Relaxed structures: Pnma PtGe(011) on P-421c Pd4S(110)

1 cell of PtGe(011) on 1 of Pd4S(110), with [100] along [001]; the film is strained by +1.8% and −2.7% in the plane and +1.2% along its normal. The learned potential PET-MAD placed the film on the substrate, for up to three pairs of terminations. DFT then relaxed up to 6 Å on each side of the interface, with the rest of the substrate held and the rest of the film rigid, and the same atoms of each slab alone.

The interface (16 Ge, 32 Pd, 16 Pt and 8 S atoms), relaxed in r2SCAN+rVV10:
72
Lattice="5.5993 0 0 0 7.2629 0 0 0 40.32" pbc="T T F"
Pd 1.875 1.464 7.077
Pd 4.67 2.163 7.077
S 0.028 0.013 7.397
S 2.823 3.621 7.4
Pd 4.616 5.175 7.688
Pd 1.818 5.726 7.694
Pd 3.698 0.371 8.9
Pd 0.9 3.263 8.894
Pd 0.899 0.399 9.524
Pd 3.705 3.235 9.523
Pd 1.94 5.16 10.571
Pd 4.741 5.733 10.57
S 2.792 0.013 11.017
S 5.597 3.621 11.013
Pd 4.706 1.501 11.446
Pd 1.909 2.132 11.446
Pd 3.682 4.069 12.517
Pd 0.882 6.825 12.517
Pd 0.882 4.069 13.132
Pd 3.682 6.825 13.132
Pd 1.918 1.508 14.203
Pd 4.717 2.123 14.203
S 0 0 14.64
S 2.8 3.631 14.64
Pd 4.717 5.14 15.078
Pd 1.918 5.754 15.078
Pd 3.685 0.466 16.082
Pd 0.873 3.185 16.154
Pd 0.838 0.433 16.778
Pd 3.644 3.213 16.797
Pd 4.62 5.756 17.857
Pd 1.815 5.156 17.967
S 2.734 7.258 18.081
S 5.595 3.617 18.254
Pd 4.641 1.503 18.755
Pd 1.822 2.033 18.825
Pd 3.643 3.956 19.808
Pd 0.439 6.801 20.009
Pd 3.133 7.014 20.334
Pd 0.865 4.073 20.456
Ge 4.039 1.876 21.236
Ge 4.589 5.365 21.571
Pt 2.795 3.774 22.501
Pt 5.496 0.243 22.591
Pt 5.548 3.156 22.915
Pt 2.76 6.726 22.949
Ge 1.808 1.657 23.49
Ge 0.964 5.297 23.626
Ge 3.777 3.557 24.755
Ge 4.483 7.214 24.793
Pt 5.521 2.065 25.692
Pt 2.747 5.675 25.68
Pt 2.703 1.449 25.949
Pt 5.552 5.085 25.982
Ge 1.675 3.561 26.881
Ge 0.991 7.195 26.882
Ge 4.472 1.869 27.926
Ge 3.79 5.5 27.921
Pt 2.713 0.336 28.86
Pt 5.548 3.974 28.866
Pt 2.773 3.445 29.128
Pt 5.491 7.083 29.136
Ge 1.057 1.891 30.069
Ge 1.608 5.521 30.068
Ge 3.787 0.112 31.214
Ge 4.479 3.742 31.216
Pt 2.685 2.229 32.067
Pt 5.576 5.861 32.076
Pt 5.526 1.627 32.239
Pt 2.735 5.258 32.237
Ge 1.751 0.133 33.203
Ge 0.918 3.763 33.207

The slab of P-421c Pd4S(110) alone (32 Pd and 8 S atoms), relaxed in r2SCAN+rVV10:
40
Lattice="5.5993 0 0 0 7.2629 0 0 0 26.88" pbc="T T F"
Pd 1.875 1.464 6.938
Pd 4.67 2.163 6.937
S 0.028 0.013 7.257
S 2.823 3.621 7.261
Pd 4.616 5.175 7.549
Pd 1.818 5.726 7.554
Pd 3.698 0.371 8.761
Pd 0.9 3.263 8.754
Pd 0.899 0.399 9.384
Pd 3.705 3.235 9.383
Pd 1.94 5.16 10.431
Pd 4.741 5.733 10.431
S 2.792 0.013 10.877
S 5.597 3.621 10.873
Pd 4.706 1.501 11.306
Pd 1.909 2.132 11.307
Pd 3.682 4.069 12.377
Pd 0.882 6.825 12.377
Pd 0.882 4.069 12.992
Pd 3.682 6.825 12.992
Pd 1.918 1.508 14.063
Pd 4.717 2.123 14.063
S 0 0 14.5
S 2.8 3.631 14.5
Pd 4.717 5.14 14.938
Pd 1.918 5.754 14.938
Pd 3.751 0.337 16.043
Pd 0.951 3.294 16.043
Pd 0.966 0.523 16.601
Pd 3.766 3.108 16.601
Pd 2.336 5.255 17.604
Pd 5.135 5.638 17.604
S 2.783 0.142 18.209
S 5.584 3.488 18.209
Pd 4.718 1.381 18.589
Pd 1.92 2.25 18.589
Pd 3.807 3.868 19.565
Pd 1.005 7.027 19.565
Pd 1.03 4.433 19.987
Pd 3.827 6.462 19.987

The strained slab of Pnma PtGe(011) alone (16 Ge and 16 Pt atoms), relaxed in r2SCAN+rVV10:
32
Lattice="5.5993 0 0 0 7.2629 0 0 0 25.6" pbc="T T F"
Ge 3.786 1.895 6.955
Ge 4.488 5.527 6.954
Pt 5.507 0.395 8.051
Pt 2.767 4.027 8.052
Pt 5.499 3.342 8.214
Pt 2.776 6.974 8.213
Ge 1.738 1.861 8.945
Ge 0.937 5.492 8.946
Ge 4.426 0.048 10.189
Ge 3.85 3.679 10.189
Pt 5.537 2.138 11.091
Pt 2.736 5.768 11.084
Pt 2.709 1.55 11.369
Pt 5.565 5.184 11.375
Ge 0.996 0.027 12.282
Ge 1.68 3.656 12.281
Ge 4.477 1.964 13.326
Ge 3.795 5.595 13.321
Pt 2.718 0.431 14.26
Pt 5.553 4.07 14.266
Pt 2.778 3.54 14.528
Pt 5.496 7.178 14.536
Ge 1.062 1.986 15.469
Ge 1.613 5.616 15.468
Ge 3.792 0.207 16.614
Ge 4.484 3.838 16.616
Pt 2.69 2.325 17.467
Pt 5.581 5.957 17.476
Pt 5.531 1.722 17.639
Pt 2.74 5.353 17.637
Ge 1.756 0.228 18.603
Ge 0.923 3.858 18.607

The interface (16 Ge, 32 Pd, 16 Pt and 8 S atoms), relaxed in r2SCAN+rVV10:
72
Lattice="5.5993 0 0 0 7.2629 0 0 0 40.32" pbc="T T F"
Pd 3.903 0.835 7.01
Pd 1.112 2.796 7.001
Pd 1.028 0.218 7.375
Pd 3.834 3.418 7.363
Pd 1.924 5.016 8.348
Pd 4.72 5.873 8.351
S 5.597 3.783 8.724
S 2.792 7.109 8.733
Pd 5.264 1.641 9.363
Pd 2.468 1.995 9.361
Pd 3.774 4.197 10.374
Pd 0.98 6.699 10.37
Pd 0.968 3.928 10.875
Pd 3.774 6.967 10.878
Pd 1.918 1.508 12.011
Pd 4.717 2.123 12.011
S 0 0 12.448
S 2.8 3.631 12.448
Pd 4.717 5.14 12.886
Pd 1.918 5.754 12.886
Pd 3.682 0.437 13.957
Pd 0.882 3.194 13.957
Pd 0.882 0.437 14.571
Pd 3.682 3.194 14.571
Pd 1.915 5.14 15.615
Pd 4.718 5.764 15.649
S 5.592 3.614 16.034
S 2.818 0.005 16.075
Pd 4.704 1.511 16.543
Pd 1.898 2.115 16.556
Pd 3.674 4.059 17.537
Pd 0.954 6.852 17.557
Pd 0.82 4.093 18.201
Pd 3.689 6.844 18.244
Pd 4.732 2.132 19.425
S 2.625 3.545 19.491
S 0.079 7.21 19.589
Pd 1.96 1.368 19.906
Pd 4.569 4.983 20.074
Pd 1.806 5.716 20.326
Ge 4.653 3.08 21.724
Ge 3.701 6.755 21.678
Pt 2.806 1.634 22.642
Pt 0.018 5.285 22.679
Pt 5.568 1.003 22.903
Pt 2.855 4.624 22.916
Ge 1.048 3.134 23.674
Ge 1.762 6.762 23.727
Ge 3.889 1.388 24.844
Ge 4.525 5.023 24.855
Pt 2.82 3.494 25.775
Pt 0.001 7.124 25.773
Pt 0.034 2.902 26.045
Pt 2.793 6.532 26.076
Ge 1.753 1.378 26.974
Ge 1.068 5.012 26.976
Ge 3.868 3.317 28.015
Ge 4.55 6.949 28.02
Pt 0.026 1.792 28.96
Pt 2.791 5.416 28.954
Pt 2.851 1.262 29.222
Pt 5.569 4.9 29.23
Ge 1.686 3.338 30.162
Ge 1.134 6.971 30.163
Ge 4.557 1.56 31.31
Ge 3.864 5.192 31.308
Pt 2.762 0.047 32.161
Pt 0.054 3.679 32.17
Pt 2.812 3.075 32.331
Pt 0.004 6.707 32.333
Ge 0.995 1.58 33.3
Ge 1.829 5.213 33.297

The slab of P-421c Pd4S(110) alone (32 Pd and 8 S atoms), relaxed in r2SCAN+rVV10:
40
Lattice="5.5993 0 0 0 7.2629 0 0 0 26.88" pbc="T T F"
Pd 3.903 0.835 6.941
Pd 1.112 2.796 6.931
Pd 1.028 0.218 7.306
Pd 3.834 3.418 7.293
Pd 1.924 5.016 8.279
Pd 4.72 5.873 8.282
S 5.597 3.783 8.654
S 2.792 7.109 8.664
Pd 5.264 1.641 9.293
Pd 2.468 1.995 9.291
Pd 3.774 4.197 10.304
Pd 0.98 6.699 10.3
Pd 0.968 3.928 10.805
Pd 3.774 6.967 10.809
Pd 1.918 1.508 11.941
Pd 4.717 2.123 11.941
S 0 0 12.378
S 2.8 3.631 12.378
Pd 4.717 5.14 12.816
Pd 1.918 5.754 12.816
Pd 3.682 0.437 13.887
Pd 0.882 3.194 13.887
Pd 0.882 0.437 14.502
Pd 3.682 3.194 14.502
Pd 1.924 5.144 15.544
Pd 4.724 5.75 15.544
S 5.596 3.638 16.002
S 2.797 7.256 16.002
Pd 4.736 1.524 16.439
Pd 1.936 2.106 16.438
Pd 3.687 4.064 17.489
Pd 0.887 6.828 17.49
Pd 0.928 4.02 18.109
Pd 3.728 6.873 18.109
Pd 1.856 1.532 19.225
Pd 4.655 2.097 19.226
S 2.825 3.638 19.636
S 0.025 7.255 19.636
Pd 4.684 5.083 19.928
Pd 1.884 5.809 19.929
